Relaxed surfaces of K2OsO4 (I4/mmm)

Miller indices refer to the conventional cell with roughly a = 4.0 Å, c = 13.1 Å. A slab's termination, or an adsorbate's site, needn't be the most stable one. Unless it was free, the lattice is the bulk crystal's, which may come from another functional.

A (001) slab (4 K, 8 O and 2 Os atoms, net moment 2.4 μB), relaxed in r2SCAN:
14
Lattice="3.855 0 0 0 3.855 0 0 0 26.4746" pbc="T T F"
K 0 0 7.797
O 1.927 1.927 8.004
O 1.927 0 9.875
O 0 1.927 9.875
Os 1.927 1.927 9.875
O 1.927 1.927 11.75
K 0 0 11.973
K 1.927 1.927 14.501
O 0 0 14.725
Os 0 0 16.599
O 1.927 0 16.6
O 0 1.927 16.6
O 0 0 18.471
K 1.927 1.927 18.677
